Relaxed structures from a DFT study of an N dangling bond (backed by two Si) near the interface of Si3N4 on the polar faces of GaN

They can include metastable forms and reference structures, such as a clean host or a free molecule. Learned potentials proposed many of the starting structures, and made any amorphous part.

A periodic cell (Ga150H41N292Si100, charge +1), relaxed in HSE06:
583
Lattice="11.0371 11.4701 0 -11.9201 11.4701 0 -0.2932 -0.2245 23.9293" pbc="T T T"
H 7.213 10.314 0.018
H -4.2 10.282 0.05
N 9.722 12.714 0.439
N -0.411 18.066 0.526
N 0.036 6.641 0.551
N -1.852 12.66 0.642
N -2.288 4.425 0.675
N -2.734 15.846 0.681
N 0.763 3.576 0.833
N 2.16 8.86 0.847
N -0.962 9.639 0.829
N -7.184 11.085 0.778
N 4.302 11.085 0.768
N 6.555 13.436 0.808
N -8.09 14.184 0.844
N 3.389 14.173 0.806
N 0.309 14.977 0.808
N -5.792 16.446 0.763
N 5.686 16.449 0.755
N 1.715 20.32 0.834
N -1.384 21.1 0.782
N 3.057 5.779 0.885
N -3.181 7.358 0.935
N -6.23 8.068 0.901
N 5.265 8.079 0.898
N -10.239 11.902 0.854
N 1.219 11.893 0.868
N -4.946 13.445 0.862
N 2.602 17.232 0.868
N -3.614 18.823 0.916
N -4.085 10.39 1.043
N 7.415 10.404 1.002
Ga 8.299 13.978 1.247
Ga 9.23 10.974 1.308
Ga -1.783 19.302 1.342
Ga 0.404 1.687 1.359
Ga -0.525 4.879 1.421
Ga 4.751 6.266 1.423
Ga 1.785 7.032 1.384
Ga -1.35 7.831 1.369
Ga 0.831 10.172 1.416
Ga 2.925 12.363 1.442
Ga -0.034 13.134 1.429
Ga -3.261 14.011 1.407
Ga -6.257 14.65 1.434
Ga 5.247 14.639 1.399
Ga 2.137 15.536 1.45
Ga -0.955 16.322 1.403
Ga 4.298 17.719 1.414
Ga 1.335 18.491 1.363
Ga 0.393 21.652 1.392
Ga 2.577 4.088 1.474
Ga -3.638 5.559 1.459
Ga -7.574 9.332 1.498
Ga 3.915 9.338 1.496
Ga -2.287 10.901 1.452
Ga -5.41 11.737 1.465
Ga 6.088 11.744 1.452
Ga -8.554 12.369 1.463
Ga -4.075 17.036 1.451
Ga -4.503 8.594 1.579
Ga 7.001 8.616 1.557
N 0.352 1.744 3.335
N -0.515 4.833 3.339
N -1.379 7.841 3.327
N 9.217 10.938 3.289
N 8.353 13.978 3.264
N -0.955 16.289 3.326
N 1.245 18.553 3.346
N -1.815 19.31 3.303
N 2.564 4.002 3.413
N -3.61 5.546 3.378
N 4.815 6.316 3.389
N 1.689 7.088 3.363
N -7.577 9.359 3.415
N 3.907 9.363 3.413
N 0.805 10.117 3.384
N -2.276 10.92 3.379
N -5.397 11.66 3.419
N 6.088 11.666 3.4
N -8.451 12.416 3.409
N 3.025 12.412 3.395
N -0.1 13.202 3.375
N -3.14 13.979 3.35
N -6.279 14.733 3.388
N 5.204 14.727 3.358
N 2.118 15.459 3.393
N -4.045 17.015 3.372
N 4.364 17.778 3.381
N 0.368 21.59 3.362
N -4.488 8.603 3.479
N 7.002 8.612 3.459
Ga 0.797 3.509 4.003
Ga -2.271 4.267 3.984
Ga 3.023 5.804 3.989
Ga -0.055 6.596 4.027
Ga -3.135 7.326 4.03
Ga 2.123 8.858 4.033
Ga -0.947 9.628 4.018
Ga -4.052 10.412 4.049
Ga 7.455 10.428 4.005
Ga -10.246 11.919 3.989
Ga 1.243 11.911 4.007
Ga -1.837 12.699 4.043
Ga 9.646 12.707 3.988
Ga -4.939 13.459 3.999
Ga 6.568 13.467 3.953
Ga -8.033 14.203 4.041
Ga 3.455 14.198 4.024
Ga 0.359 14.977 4.013
Ga -2.708 15.754 4.011
Ga -5.82 16.502 4.03
Ga 5.654 16.494 4.019
Ga 2.574 17.266 3.977
Ga -0.497 18.065 4.011
Ga -3.571 18.805 4.014
Ga 1.672 20.326 4.022
Ga -1.395 21.114 3.972
Ga -6.264 8.072 4.066
Ga 5.229 8.084 4.06
Ga -7.149 11.151 4.068
Ga 4.342 11.157 4.056
N -2.267 4.273 5.933
N 6.564 13.456 5.924
N -2.707 15.747 5.95
N 2.575 17.268 5.941
N -1.396 21.113 5.931
N -1.389 1.221 5.95
N 0.804 3.509 5.956
N 3.021 5.802 5.951
N -0.069 6.579 5.97
N -3.14 7.339 5.967
N -6.26 8.089 5.996
N 5.227 8.094 5.991
N 2.13 8.872 5.978
N -0.952 9.64 5.964
N -4.037 10.407 5.987
N 7.453 10.412 5.954
N -7.145 11.154 6.007
N 4.341 11.158 5.997
N -10.238 11.924 5.96
N 1.245 11.923 5.972
N -1.833 12.689 5.988
N -4.924 13.452 5.956
N -8.025 14.21 5.986
N 3.457 14.208 5.972
N 0.364 14.977 5.96
N -5.806 16.501 5.967
N 5.669 16.499 5.959
N -0.512 18.047 5.956
N -3.579 18.811 5.953
N 1.682 20.339 5.968
Ga 0.375 1.729 6.624
Ga -2.718 2.49 6.584
Ga 2.571 4.022 6.606
Ga -0.503 4.784 6.597
Ga -3.599 5.546 6.568
Ga 4.782 6.299 6.604
Ga 1.71 7.08 6.599
Ga -1.38 7.867 6.617
Ga -4.484 8.613 6.592
Ga 7.004 8.624 6.576
Ga -7.592 9.364 6.618
Ga 3.896 9.369 6.614
Ga -10.675 10.147 6.619
Ga 0.81 10.146 6.636
Ga -2.27 10.902 6.631
Ga 9.214 10.909 6.608
Ga -5.374 11.672 6.62
Ga 6.118 11.678 6.596
Ga -8.483 12.432 6.628
Ga 3.006 12.432 6.626
Ga -0.061 13.198 6.638
Ga -3.166 13.963 6.602
Ga -6.257 14.715 6.604
Ga 5.23 14.71 6.589
Ga 2.135 15.489 6.601
Ga -0.94 16.259 6.601
Ga -4.041 17.026 6.574
Ga 4.336 17.762 6.6
Ga 1.267 18.55 6.591
Ga -1.819 19.345 6.599
N -2.721 2.496 8.535
N -0.49 4.789 8.546
N -3.601 5.562 8.503
N -6.693 6.284 8.545
N 4.787 6.288 8.548
N 1.715 7.083 8.537
N -4.487 8.621 8.53
N 6.998 8.626 8.518
N -3.167 13.967 8.548
N 5.225 14.704 8.539
N -0.928 16.259 8.546
N -4.043 17.037 8.506
N 1.273 18.555 8.532
N -1.812 19.372 8.547
N 0.386 1.727 8.595
N 2.574 4.018 8.561
N -1.373 7.899 8.562
N -7.591 9.352 8.554
N 3.895 9.354 8.55
N -10.665 10.145 8.588
N 0.817 10.145 8.601
N -2.269 10.904 8.584
N 9.214 10.908 8.567
N -5.38 11.661 8.573
N 6.107 11.663 8.557
N -8.479 12.434 8.581
N 3.006 12.433 8.578
N -0.053 13.196 8.604
N -6.259 14.708 8.55
N 2.136 15.485 8.556
Ga -2.276 4.298 9.132
Ga -0.055 6.597 9.145
Ga -3.148 7.349 9.129
Ga -6.25 8.077 9.145
Ga 5.237 8.08 9.141
Ga -2.717 15.773 9.129
Ga -0.496 18.07 9.139
Ga -3.586 18.825 9.124
Ga -1.394 1.227 9.193
Ga 0.83 3.513 9.243
Ga -5.352 5.014 9.157
Ga 3.013 5.798 9.202
Ga -9.35 8.856 9.221
Ga 2.138 8.852 9.217
Ga -4.042 10.392 9.196
Ga 7.445 10.396 9.186
Ga -7.168 11.137 9.182
Ga 4.322 11.138 9.176
Ga -1.837 12.696 9.197
Ga -4.935 13.447 9.193
Ga 6.552 13.448 9.185
Ga -8.029 14.219 9.22
Ga 3.457 14.218 9.214
Ga 0.393 14.984 9.243
Ga -5.794 16.487 9.162
Ga 2.57 17.267 9.197
Ga -0.934 9.674 9.291
Ga -10.219 11.91 9.283
Ga 1.268 11.911 9.285
Ga -1.376 21.147 9.281
N -3.136 7.374 11.043
N -2.719 15.812 11.049
N -3.572 18.845 11.037
N -1.415 1.243 11.133
N -2.28 4.339 11.056
N -5.335 4.981 11.106
N 3.009 5.801 11.147
N -0.06 6.633 11.064
N -6.235 8.044 11.08
N 5.254 8.042 11.077
N -7.206 11.088 11.116
N 4.284 11.086 11.111
N -1.859 12.712 11.133
N -5.776 16.451 11.111
N 2.565 17.271 11.141
N -0.5 18.103 11.058
N 0.828 3.529 11.238
N -9.336 8.83 11.178
N 2.155 8.822 11.168
N -4.055 10.391 11.161
N 7.435 10.39 11.155
N -4.934 13.429 11.156
N 6.556 13.43 11.151
N -8.028 14.225 11.174
N 3.458 14.224 11.167
N 0.391 14.998 11.235
N -0.924 9.74 11.319
N -10.207 11.894 11.262
N 1.281 11.898 11.265
N -1.367 21.209 11.314
Ga -0.957 16.335 11.647
Ga -2.703 2.564 11.7
Ga -0.519 4.866 11.657
Ga -3.608 5.62 11.72
Ga -6.68 6.247 11.702
Ga 4.802 6.248 11.707
Ga -1.389 7.895 11.736
Ga -4.482 8.583 11.707
Ga 7.004 8.584 11.707
Ga -7.552 9.277 11.748
Ga 3.937 9.274 11.745
Ga -5.45 11.625 11.716
Ga 6.042 11.624 11.708
Ga -3.153 14.036 11.682
Ga -4.047 17.092 11.715
Ga -1.826 19.364 11.732
Ga 0.352 1.713 11.847
Ga 1.676 7.048 11.815
Ga -0.09 13.182 11.839
Ga -6.257 14.686 11.775
Ga 5.229 14.684 11.768
Ga 1.235 18.519 11.814
Ga 2.603 4.052 11.922
Ga -2.356 10.999 11.859
Ga 9.132 11 11.86
Ga -8.435 12.43 11.861
Ga 3.058 12.43 11.858
Ga 2.169 15.521 11.917
Ga -10.553 10.102 12.006
Ga 0.94 10.096 11.985
H 0.211 1.528 13.392
H -8.188 12.588 13.446
H 3.346 12.591 13.441
H -0.252 13.008 13.383
N -5.832 11.477 13.549
N 5.686 11.473 13.541
N -3.004 14.429 13.528
N -2.524 2.952 13.553
N -0.68 5.2 13.592
N -3.393 5.771 13.637
N -6.456 6.093 13.595
N 5.028 6.087 13.602
N -1.486 7.812 13.632
N -4.498 8.275 13.598
N 6.996 8.272 13.599
N -1.119 16.659 13.582
N -3.829 17.244 13.63
N -1.915 19.28 13.63
N 1.401 7.124 13.742
N -7.427 8.671 13.742
N 4.082 8.655 13.738
N 0.961 18.591 13.737
N 2.943 4.285 13.8
N 2.525 15.743 13.792
N 1.637 9.799 13.904
N -2.915 11.467 13.914
N 8.601 11.469 13.936
N -6.354 14.598 13.873
N 5.155 14.597 13.86
H -0.015 4.537 14.013
N -9.921 9.807 13.964
H -0.449 16.002 14
Si -2.32 4.573 14.083
H -7.218 9.605 14.122
H 4.281 9.592 14.119
H -5.383 14.849 14.09
H 6.125 14.85 14.073
Si -2.765 16.038 14.07
Si -3.508 18.879 14.149
Si -3.08 7.412 14.153
Si -5.987 7.601 14.189
Si 5.511 7.593 14.196
Si -0.219 6.838 14.266
Si 4.13 16.109 14.35
Si -0.655 18.295 14.26
H -2.162 10.975 14.447
H 0.031 14.156 14.421
Si -7.372 16.114 14.357
H 0.453 2.661 14.476
Si 2.409 8.319 14.466
H 9.338 10.973 14.484
Si 1.936 19.801 14.48
Si -4.532 11.18 14.613
Si 6.977 11.174 14.615
Si -6.322 12.808 14.578
Si 5.184 12.802 14.564
Si -3.098 13.187 14.678
Si 8.412 13.185 14.713
N 0.555 3.405 15.169
Si 0.965 10.595 15.176
N 0.141 14.86 15.153
Si 2.172 3.926 15.272
Si -10.585 10.593 15.258
N -4.667 12.845 15.273
N 6.833 12.838 15.279
Si 1.763 15.375 15.264
N 1.147 12.273 15.413
N -0.746 10.635 15.532
N -10.401 12.272 15.508
N -2.701 15.786 15.736
N -1.251 22.119 15.684
N -2.268 4.333 15.752
N -1.8 13.304 15.82
N 2.97 14.216 15.832
N -1.372 1.847 15.921
N -5.794 7.646 15.9
N 5.704 7.641 15.91
N -3.016 7.86 15.862
N -4.906 10.176 15.919
N 6.603 10.163 15.917
N -7.278 11.947 15.895
N 4.249 11.931 15.888
N -8.564 14.226 15.851
N -3.437 19.312 15.86
N -0.391 6.806 16.017
N -0.819 18.239 16.012
Si -0.498 12.278 16.109
Si -1.294 14.915 16.146
N -7.227 16.315 16.088
N 4.29 16.307 16.08
Si -0.859 3.473 16.185
N -8.684 8.03 16.171
N 2.823 8.044 16.167
Si 2.621 12.648 16.234
Si -0.097 0.807 16.285
Si -8.906 12.661 16.273
H -2.853 16.575 16.347
H -2.433 5.128 16.351
N 1.945 5.272 16.402
Si -4.455 8.591 16.429
Si 7.053 8.578 16.432
N 1.53 16.708 16.404
N 1.313 10.04 16.832
Si -1.665 7.621 16.895
Si -7.108 7.931 16.894
Si 4.39 7.936 16.904
N -10.198 10.023 16.9
Si -6.235 10.868 16.898
Si 5.299 10.867 16.909
Si -2.098 19.038 16.898
H 6.013 13.514 17.024
Si -7.397 14.827 16.977
Si 4.139 14.811 16.968
H -5.499 13.556 17.084
Si 0.071 17.204 17.144
Si 3.438 5.409 17.2
Si 0.495 5.778 17.158
Si -0.348 10.217 17.175
Si 3.03 16.858 17.194
Si -0.812 21.666 17.301
N -7.252 9.577 17.514
N 4.254 9.587 17.531
N -0.404 4.245 17.62
Si -8.979 9.152 17.596
Si 2.513 9.182 17.576
N -0.835 15.652 17.597
N 5.305 13.825 17.695
N -6.245 13.852 17.718
N -0.561 11.821 17.8
H -5.08 17.482 17.835
H -4.635 6.092 17.877
N -1.159 8.977 17.899
N -9.343 12.838 17.92
N 2.184 12.821 17.876
N -1.609 20.372 17.945
N -0.144 0.314 18.006
N -2.044 6.504 18.127
N 4.063 6.707 18.107
N -4.42 8.784 18.142
N 7.103 8.755 18.147
N -5.147 11.599 18.15
N 6.465 11.585 18.148
N -2.492 17.879 18.09
N 3.629 18.17 18.099
N 3.495 4.022 18.208
N 3.104 15.469 18.191
H -9.891 12.099 18.33
H 1.661 12.067 18.288
H -2.663 2.185 18.614
N 0.64 6.795 18.581
N 0.187 18.203 18.576
Si -3.506 6.038 18.82
Si -4.152 10.393 18.828
Si -3.96 17.432 18.79
Si 7.398 10.346 18.875
Si -9.23 14.205 18.935
Si 2.291 14.179 18.903
Si -1.818 15.354 19.035
N -1.791 2.241 19.133
Si -1.381 3.935 19.068
Si -6.082 12.757 19.133
Si 5.555 12.761 19.129
Si -1.474 12.127 19.205
N -2.153 13.679 19.249
N -9.37 8.833 19.341
N 2.062 8.899 19.346
N -2.545 10.754 19.342
Si -1.103 0.696 19.423
N -3.079 4.472 19.352
Si -0.867 6.605 19.389
N -3.531 15.871 19.356
Si -1.321 17.971 19.371
N 9.001 10.669 19.507
H -3.139 13.617 19.473
Si -1.374 9.457 19.594
Si -1.797 20.756 19.648
Si 6.531 8.104 19.707
Si -4.949 8.156 19.716
Si 4.291 6.275 19.819
Si 3.859 17.751 19.812
Si 1.629 7.304 19.944
N 0.907 14.459 19.935
Si 1.179 18.708 19.935
N 1.349 3.054 19.994
N -6.951 11.373 19.964
N 4.683 11.41 19.967
N -0.506 5.046 20.075
N -8.028 13.72 20.057
N 3.455 13.778 20.081
N -0.948 16.434 20.061
N -6.478 16.345 20.173
N 5.033 16.407 20.171
N -4.404 18.297 20.239
N 2.581 5.893 20.29
N -3.904 6.933 20.26
N -6.556 7.93 20.266
N -1.484 7.938 20.339
N 4.923 7.913 20.265
N 6.685 9.722 20.318
N -4.814 9.789 20.314
N 6.015 13.981 20.346
N 2.147 17.306 20.271
N -2.002 19.222 20.32
Si -4.322 4.073 20.438
N 1.926 11.805 20.401
N -5.474 13.916 20.374
Si -4.808 15.522 20.429
N -0.109 10.387 20.492
N -9.784 11.792 20.504
Si 1.157 4.691 20.621
Si -9.764 10.056 20.578
Si 1.747 10.14 20.566
Si 0.715 16.083 20.598
N -0.463 21.344 20.616
N -0.543 11.837 20.684
Si 4.504 14.864 20.73
Si -6.71 9.726 20.795
Si 4.831 9.727 20.803
Si -8.15 12.18 20.801
Si 3.499 12.233 20.782
Si -6.999 14.805 20.765
Si 0.822 12.968 20.921
N -0.479 0.946 21.139
Si 1.137 1.609 21.059
H -0.821 22.162 21.122
Si -2.724 7.456 21.473
H 0.121 8.241 21.519
Si -3.211 18.808 21.46
H -0.272 19.634 21.527
N 0.73 7.428 21.571
H -4.228 12.39 21.649
N 0.269 18.77 21.554
N -8.351 9.876 21.673
N 3.172 9.876 21.669
Si -4.26 10.07 21.939
Si 7.299 10.063 21.918
N -4.095 4.337 22.174
N 7.953 11.728 22.157
N -3.58 11.765 22.151
N -4.568 15.746 22.177
N 0.794 4.857 22.33
N -1.9 6.079 22.346
N 8.224 8.7 22.324
N 0.308 16.195 22.307
N -2.365 17.428 22.344
N -3.266 8.783 22.361
N -5.969 10.116 22.403
N 5.565 10.12 22.407
N -7.408 15.082 22.409
N 4.088 15.105 22.387
Si -1.662 1.266 22.505
N 1.678 2.31 22.544
N -1.344 3.056 22.515
H 7.146 12.254 22.507
N -7.853 12.4 22.474
N 3.72 12.409 22.466
N 1.233 13.66 22.473
N -1.829 14.337 22.534
H -5.996 6.124 22.564
H 5.486 6.097 22.554
Si -0.597 17.634 22.636
Si -0.141 6.264 22.66
Si -2.49 4.43 22.833
Si -2.975 15.833 22.84
Si 4.081 10.809 22.949
Si -2.426 12.749 22.914
Si -6.146 16.174 22.945
Si 5.35 16.199 22.934
Si 0.387 3.373 23.041
Si -7.442 10.815 22.959
Si 3.014 13.852 23.013
Si -0.047 14.699 23.014
Si -8.501 13.863 23.056
H -1.351 9.426 23.742
H 1.481 20.098 23.744
H -1.742 20.858 23.692
H -6.478 7.9 23.814
H 5.008 7.908 23.81
H 1.918 8.637 23.756
H -3.96 18.772 23.838
H -3.524 7.29 23.856
